Relaxed structures from a DFT study of interstitial Cl in amorphous In-Ga-Zn oxide (In:Ga:Zn = 1:3:2)

They can include metastable forms and reference structures, such as a clean host or a free molecule. Learned potentials proposed many of the starting structures, and made any amorphous part.

A periodic cell (ClGa36In12O96Zn24, charge -1), relaxed in r2SCAN:
169
Lattice="12.8947 0 0 0 12.8947 0 0 0 12.8947" pbc="T T T"
O 11.784 0.235 0.05
O 9.669 2.937 0.248
Ga 10.656 4.496 0.226
O 11.29 8.397 0.271
O 6.188 6.927 0.448
O 3.127 7.438 0.473
O 6.405 12.789 0.613
O 7.051 2.963 0.825
Zn 3.466 3.209 0.795
Ga 8.001 11.667 0.801
Ga 0.709 4.912 0.877
O 12.203 3.72 0.958
In 4.911 8.382 1.157
O 4.311 10.366 1.163
Zn 2.402 11.115 1.188
O 9.148 0.223 1.279
O 1.028 9.635 1.259
Ga 10.226 9.717 1.319
In 6.638 5.013 1.394
Ga 6.205 1.433 1.523
O 10.27 5.746 1.524
O 0.295 6.575 1.571
Ga 10.886 12.596 1.586
Ga 11.476 7.123 1.725
O 2.223 4.393 1.755
O 0.903 1.566 1.928
Zn 1.883 7.842 1.884
Zn 8.87 2.034 2.047
O 11.487 10.908 1.968
O 4.504 1.996 2.056
O 8.656 10.347 2.07
O 5.038 4.639 2.822
O 10.851 8.438 2.844
O 2.909 12.175 2.783
In 12.154 2.523 2.856
Zn 4.674 11.397 2.92
Zn 2.426 1.098 2.983
O 7.874 5.334 3.027
O 4.016 7.735 3.008
O 7.22 1.575 3.079
Cl 6.781 8.427 3.105
O 11.282 0.573 3.157
Ga 9.655 5.005 3.165
O 10.022 3.164 3.3
In 12.668 9.791 3.27
O 6.459 11.705 3.381
Ga 1.828 4.216 3.536
Ga 4.65 2.977 3.645
O 0.024 4.296 3.734
Ga 4.288 6.071 3.712
O 1.242 8.404 3.659
Ga 7.846 10.527 3.683
O 2.808 2.762 4.065
O 0.663 11.487 4.165
O 2.567 5.704 4.279
O 10.762 5.964 4.282
O 8.769 12.099 4.336
Ga 12.422 0.004 4.512
Ga 7.268 0.342 4.464
Zn 4.489 8.764 4.65
O 0.143 1.679 4.711
O 3.99 10.641 4.704
Zn 7.168 5.747 4.793
Ga 1.715 7.252 4.972
In 10.287 7.903 5.004
Ga 2.378 11.5 4.953
O 5.42 2.402 5.149
O 8.682 9.577 5.167
O 11.491 9.669 5.179
Zn 9.403 2.857 5.345
Ga 12.169 5.027 5.301
O 5.307 6.048 5.254
O 2.676 0.318 5.598
O 8.189 4.376 5.742
O 8.345 7.034 5.702
In 9.969 11.19 5.682
O 8.068 1.5 5.855
O 0.288 6.558 5.851
O 3.206 7.848 5.87
O 6.094 12.594 5.908
O 5.901 9.108 6.03
O 11.743 12.209 6.124
O 10.792 4.014 6.204
In 1.422 2.079 6.252
Zn 6.821 3.137 6.269
Ga 7.556 8.54 6.343
Zn 5.252 10.892 6.281
In 4.418 1.061 6.474
Zn 12.763 10.335 6.492
O 1.75 10.522 6.519
O 0.414 3.995 6.589
Ga 4.287 6.624 6.736
Zn 9.404 5.575 6.804
O 10.732 7.132 6.944
O 3.169 2.589 7.141
Zn 1.133 5.599 7.446
O 3.081 5.465 7.5
O 9.236 11.873 7.518
In 7.361 0.217 7.559
Ga 11.781 3.154 7.602
Zn 11.263 0.226 7.799
O 12.891 1.593 7.758
O 10.328 1.916 8
O 6.311 3.785 7.997
O 8.353 8.87 8.028
Ga 2.685 10.032 8.026
O 4.274 10.938 7.974
O 5.502 6.937 8.059
O 5.42 1.016 8.247
O 12.412 9.444 8.229
Ga 11.895 7.621 8.258
Ga 3.228 3.896 8.385
Zn 6.743 5.515 8.612
O 8.672 5.915 8.709
O 3 8.36 8.68
Ga 8.54 10.618 8.686
O 6.884 11.357 8.793
O 0.398 6.603 8.896
O 11.641 4.271 9.048
O 7.738 1.444 9.141
Ga 6.128 2.409 9.241
Ga 8.969 7.663 9.304
O 1.746 3.618 9.449
O 12.042 12.249 9.399
Ga 4.577 7.656 9.535
Ga 5.312 10.703 9.51
Zn 0.328 1.072 9.605
Ga 9.402 1.937 9.569
Ga 12.885 10.593 9.603
O 1.826 10.716 9.599
O 10.74 7.472 9.73
O 4.346 3.351 9.784
O 2.155 0.623 9.934
Zn 10.08 5.035 9.862
Zn 1.731 7.562 9.946
O 5.522 9.033 10.218
O 9.495 10.367 10.161
O 6.079 5.891 10.49
O 3.394 6.562 10.512
Zn 2.792 2.318 10.579
O 9.212 3.465 10.573
In 0.162 4.285 10.565
Ga 2.647 11.987 10.766
O 9.904 0.759 10.875
O 4.449 11.629 10.893
O 6.483 2.996 11.049
O 8.277 7.84 11.023
Ga 5.229 4.358 11.078
O 12.711 2.211 11.214
In 10.714 11.81 11.22
Zn 11.661 7.264 11.402
O 0.571 7.979 11.447
O 12.343 10.482 11.363
O 11.286 5.333 11.601
Zn 8.308 9.714 11.572
Ga 7.16 6.639 11.794
Zn 10.952 1.833 12.087
Ga 8.04 3.351 12.055
O 1.395 5.151 12.08
Ga 3.057 6.035 12.224
O 2.676 2.077 12.43
O 1.893 12.037 12.458
O 4.355 4.689 12.644
O 7.997 5.165 12.569
Ga 0.113 9.318 12.602
Zn 5.314 11.382 12.602
O 6.979 10.411 12.684
In 0.926 1.029 12.813
O 9.648 10.819 12.758

A periodic cell (ClGa36In12O96Zn24, charge -1), relaxed in HSE06:
169
Lattice="12.8947 0 0 0 12.8947 0 0 0 12.8947" pbc="T T T"
O 11.798 0.228 0.062
O 9.67 2.944 0.242
Ga 10.657 4.494 0.234
O 11.28 8.405 0.276
O 6.18 6.92 0.459
O 3.124 7.408 0.495
O 6.415 12.795 0.629
O 7.062 2.974 0.834
Zn 3.465 3.204 0.789
Ga 8.018 11.681 0.782
Ga 0.702 4.907 0.875
O 12.198 3.721 0.967
In 4.89 8.353 1.181
O 1.013 9.637 1.245
O 4.325 10.342 1.157
Zn 2.411 11.105 1.185
O 9.168 0.225 1.274
Ga 10.23 9.726 1.331
In 6.666 5.02 1.409
Ga 6.216 1.44 1.524
O 10.271 5.744 1.527
O 0.271 6.564 1.561
Ga 10.899 12.593 1.591
O 2.208 4.38 1.747
Ga 11.462 7.129 1.717
O 0.896 1.561 1.924
Zn 1.838 7.838 1.853
O 4.526 2.012 2.044
O 11.483 10.909 2.001
Zn 8.877 2.031 2.052
O 8.651 10.355 2.055
O 5.058 4.647 2.819
O 10.858 8.436 2.847
O 2.912 12.172 2.781
In 12.166 2.518 2.857
Zn 4.671 11.376 2.925
Zn 2.402 1.086 3.003
O 7.891 5.342 3.028
O 4.044 7.731 3.032
O 7.227 1.563 3.081
Cl 6.798 8.43 3.092
O 11.296 0.579 3.156
Ga 9.667 5.004 3.17
O 10.032 3.167 3.301
In 12.671 9.789 3.28
O 6.452 11.695 3.408
Ga 1.833 4.204 3.527
Ga 4.659 2.982 3.63
O 1.23 8.392 3.644
O 0.032 4.27 3.745
Ga 4.3 6.064 3.717
Ga 7.85 10.532 3.67
O 2.825 2.761 4.043
O 0.666 11.478 4.176
O 2.575 5.694 4.253
O 10.764 5.961 4.29
O 8.771 12.097 4.333
Ga 7.269 0.335 4.467
Ga 12.427 12.892 4.507
O 0.185 1.655 4.698
Zn 4.496 8.758 4.678
O 3.981 10.633 4.712
Zn 7.181 5.766 4.792
Ga 1.721 7.237 4.945
In 10.298 7.905 4.999
Ga 2.382 11.504 4.967
O 5.413 2.428 5.148
O 8.695 9.581 5.151
O 11.488 9.675 5.173
Zn 9.396 2.867 5.347
Ga 12.172 5.014 5.3
O 5.31 6.035 5.261
O 2.685 0.319 5.608
O 8.19 4.386 5.738
O 8.358 7.051 5.697
In 9.964 11.192 5.674
O 0.301 6.535 5.82
O 8.065 1.499 5.859
O 3.203 7.815 5.863
O 6.087 12.609 5.908
O 5.925 9.124 6.027
O 11.725 12.216 6.111
O 10.794 4.016 6.216
In 1.407 2.067 6.269
Zn 6.825 3.143 6.273
Ga 7.577 8.558 6.335
Zn 5.25 10.9 6.28
In 4.42 1.088 6.458
Zn 12.759 10.349 6.488
O 1.746 10.535 6.527
O 0.405 3.983 6.599
Ga 4.276 6.592 6.736
Zn 9.408 5.589 6.797
O 10.742 7.153 6.932
O 3.148 2.581 7.143
Zn 1.12 5.61 7.436
O 3.068 5.444 7.502
O 9.219 11.864 7.497
In 7.35 0.219 7.553
Ga 11.778 3.16 7.618
Zn 11.262 0.232 7.793
O 12.883 1.595 7.762
O 10.332 1.92 8.026
O 6.356 3.782 8.017
O 8.354 8.874 8.03
Ga 2.68 10.055 8.033
O 4.272 10.942 7.976
O 5.47 6.921 8.069
O 5.426 1.043 8.219
O 12.4 9.474 8.227
Ga 11.88 7.656 8.257
Ga 3.206 3.88 8.392
Zn 6.74 5.523 8.629
O 8.682 5.92 8.711
O 2.981 8.381 8.672
Ga 8.532 10.624 8.68
O 6.879 11.359 8.778
O 0.388 6.645 8.86
O 11.657 4.268 9.069
O 7.734 1.413 9.152
Ga 6.141 2.407 9.242
Ga 8.964 7.664 9.307
O 12.039 12.257 9.398
O 1.746 3.61 9.475
Ga 4.548 7.682 9.518
Ga 5.311 10.714 9.507
Zn 0.335 1.061 9.608
Ga 9.389 1.918 9.582
Ga 12.882 10.609 9.6
O 1.82 10.73 9.602
O 10.734 7.51 9.728
O 4.35 3.347 9.771
O 2.159 0.617 9.939
Zn 10.075 5.009 9.864
Zn 1.715 7.567 9.937
O 5.505 9.042 10.198
O 9.488 10.394 10.152
O 6.081 5.874 10.504
O 3.382 6.6 10.521
Zn 2.81 2.302 10.584
O 9.193 3.45 10.571
In 0.158 4.239 10.592
Ga 2.652 11.988 10.772
O 9.911 0.749 10.883
O 4.451 11.631 10.895
O 8.259 7.835 11.021
O 6.477 2.985 11.057
Ga 5.227 4.346 11.074
O 12.71 2.193 11.228
In 10.712 11.806 11.216
Zn 11.666 7.248 11.389
O 0.557 7.99 11.447
O 12.343 10.495 11.357
O 11.28 5.322 11.606
Zn 8.339 9.707 11.573
Ga 7.146 6.638 11.801
Zn 10.947 1.812 12.105
Ga 8.034 3.358 12.059
O 1.373 5.159 12.076
Ga 3.043 6.032 12.213
O 2.66 2.075 12.433
O 1.902 12.042 12.462
O 4.322 4.681 12.611
O 7.988 5.169 12.574
Ga 0.09 9.324 12.595
O 7.014 10.461 12.641
Zn 5.33 11.383 12.605
In 0.931 1.019 12.822
O 9.677 10.818 12.761
